Relaxed structures: Fm-3m SrSe(100) on Fd-3m Si(100)

4 cells of SrSe(100) on 5 of Si(100), with [01-1] along [01-3]; the film is strained by −2.9% and −2.9% in the plane and +1.0% along its normal. The learned potential PET-MAD placed the film on the substrate, for up to three pairs of terminations. DFT then relaxed up to 6 Å on each side of the interface, with the rest of the substrate held and the rest of the film rigid, and the same atoms of each slab alone.

The interface (10 H, 24 Se, 85 Si and 24 Sr atoms), relaxed in r2SCAN+rVV10:
143
Lattice="3.8403 7.6806 0 -7.6806 3.8403 0 0 0 56" pbc="T T F"
H -1.918 1.659 7.228
H -5.758 5.5 7.228
H -1.918 5.5 7.228
H 1.923 5.5 7.228
H -1.918 9.34 7.228
H -5.766 3.691 8.378
H -1.926 3.691 8.378
H -5.766 7.531 8.378
H -1.926 7.531 8.378
H 1.915 7.531 8.378
Si -1.921 2.223 8.602
Si -5.761 6.063 8.602
Si -1.92 6.063 8.602
Si 1.92 6.063 8.602
Si -1.921 9.904 8.602
Si -0.001 1.895 9.893
Si -3.842 5.736 9.893
Si -0.001 5.736 9.893
Si -3.842 9.576 9.893
Si -0.001 9.576 9.893
Si -3.84 3.818 11.249
Si 0 3.818 11.249
Si -3.84 7.658 11.249
Si 0 7.658 11.249
Si -3.84 11.498 11.249
Si -5.761 3.842 12.605
Si -1.921 3.842 12.605
Si 1.92 3.842 12.605
Si -1.921 7.683 12.605
Si 1.92 7.683 12.605
Si -1.92 1.92 13.96
Si -5.76 5.76 13.96
Si -1.92 5.76 13.96
Si 1.92 5.76 13.96
Si -1.92 9.601 13.96
Si -3.84 1.92 15.318
Si 0 1.92 15.318
Si -3.84 5.76 15.318
Si 0 5.76 15.318
Si -3.84 9.601 15.318
Si 0 0 16.676
Si -3.84 3.84 16.676
Si 0 3.84 16.676
Si -3.84 7.681 16.676
Si 0 7.681 16.676
Si -5.76 3.84 18.033
Si -1.92 3.84 18.033
Si 1.92 3.84 18.033
Si -1.92 7.681 18.033
Si 1.92 7.681 18.033
Si -1.92 1.92 19.391
Si -5.76 5.76 19.391
Si -1.92 5.76 19.391
Si 1.92 5.76 19.391
Si -1.92 9.601 19.391
Si -3.84 1.92 20.749
Si 0 1.92 20.749
Si -3.84 5.76 20.749
Si 0 5.76 20.749
Si -3.84 9.601 20.749
Si 0 0 22.107
Si -3.84 3.84 22.107
Si 0 3.84 22.107
Si -3.84 7.681 22.107
Si 0 7.681 22.107
Si -5.76 3.84 23.464
Si -1.92 3.84 23.464
Si 1.92 3.84 23.464
Si -1.92 7.681 23.464
Si 1.92 7.681 23.464
Si -1.92 1.92 24.822
Si -5.76 5.76 24.822
Si -1.92 5.76 24.822
Si 1.92 5.76 24.822
Si -1.92 9.601 24.822
Si -0.003 1.852 26.136
Si -3.85 1.995 26.173
Si -3.836 5.753 26.236
Si 0.005 5.821 26.181
Si -3.834 9.534 26.181
Si 0.006 3.811 27.39
Si 0.018 7.796 27.545
Si -3.844 11.446 27.502
Si -3.844 3.849 27.647
Si -3.839 7.658 27.633
Si -1.812 3.731 28.892
Si 1.823 3.856 28.862
Si 1.963 7.782 28.884
Si -5.842 3.787 28.961
Si -1.904 7.796 28.997
Si -0.966 5.745 29.662
Si 1.289 5.833 29.998
Si -6.411 5.773 30.112
Si -1.283 1.921 30.279
Si -1.498 9.66 30.394
Se -5.087 5.83 32.201
Se -2.986 9.733 32.554
Sr -1.962 6.849 32.7
Sr -3.779 2.929 32.82
Sr 1.75 4.937 32.946
Sr -0.248 1.084 33.041
Se -1.064 4.036 33.169
Se 0.807 7.757 33.228
Se -2.122 6.855 36.048
Se -0.124 1.075 36.145
Se -3.999 3.029 36.085
Sr -1.106 3.986 36.141
Se 1.822 4.902 36.122
Sr -2.998 9.721 36.068
Sr -4.949 5.875 36.185
Sr 0.791 7.796 36.167
Sr -0.145 1.085 39.268
Sr -3.986 3.005 39.268
Se -1.105 3.965 39.268
Sr 1.775 4.925 39.268
Se -4.946 5.885 39.268
Sr -2.065 6.845 39.268
Se 0.815 7.805 39.268
Se -3.026 9.725 39.268
Se -0.145 1.085 42.424
Se -3.986 3.005 42.424
Sr -1.105 3.965 42.424
Se 1.775 4.925 42.424
Sr -4.946 5.885 42.424
Se -2.065 6.845 42.424
Sr 0.815 7.805 42.424
Sr -3.026 9.725 42.424
Sr -0.143 1.089 45.583
Sr -3.983 3.009 45.583
Se -1.105 3.969 45.557
Sr 1.777 4.929 45.583
Se -4.945 5.889 45.557
Sr -2.063 6.849 45.583
Se 0.815 7.81 45.557
Se -3.025 9.73 45.557
Sr -1.105 3.969 48.647
Sr -4.945 5.889 48.647
Sr 0.815 7.809 48.647
Sr -3.025 9.729 48.647
Se -0.145 1.089 48.734
Se -3.985 3.01 48.734
Se 1.776 4.93 48.734
Se -2.065 6.85 48.734

The strained slab of Fm-3m SrSe(100) alone (24 Se and 24 Sr atoms), relaxed in r2SCAN+rVV10:
48
Lattice="3.8403 7.6806 0 -7.6806 3.8403 0 0 0 28.8" pbc="T T F"
Se -1.102 3.959 6.515
Se -4.942 5.879 6.515
Se 0.818 7.8 6.517
Se -3.022 9.72 6.514
Sr -0.142 1.079 6.599
Sr -3.982 2.999 6.6
Sr 1.779 4.919 6.6
Sr -2.062 6.839 6.6
Se -0.143 1.078 9.688
Se -3.984 2.998 9.689
Sr -1.102 3.958 9.66
Se 1.777 4.919 9.688
Sr -4.943 5.878 9.662
Se -2.063 6.838 9.689
Sr 0.818 7.798 9.663
Sr -3.023 9.718 9.66
Sr -0.142 1.075 12.82
Sr -3.982 2.995 12.82
Se -1.102 3.955 12.82
Sr 1.778 4.916 12.82
Se -4.942 5.876 12.82
Sr -2.062 6.836 12.82
Se 0.818 7.796 12.82
Se -3.022 9.716 12.82
Se -0.142 1.075 15.976
Se -3.982 2.995 15.976
Sr -1.102 3.955 15.976
Se 1.778 4.916 15.976
Sr -4.942 5.876 15.976
Se -2.062 6.836 15.976
Sr 0.818 7.796 15.976
Sr -3.022 9.716 15.976
Sr -0.14 1.079 19.134
Sr -3.98 2.999 19.134
Se -1.101 3.96 19.108
Sr 1.781 4.919 19.134
Se -4.941 5.88 19.108
Sr -2.06 6.84 19.134
Se 0.819 7.8 19.108
Se -3.021 9.72 19.108
Sr -1.101 3.959 22.199
Sr -4.941 5.88 22.199
Sr 0.819 7.8 22.199
Sr -3.021 9.72 22.199
Se -0.141 1.08 22.285
Se -3.981 3 22.285
Se 1.779 4.92 22.285
Se -2.061 6.84 22.285
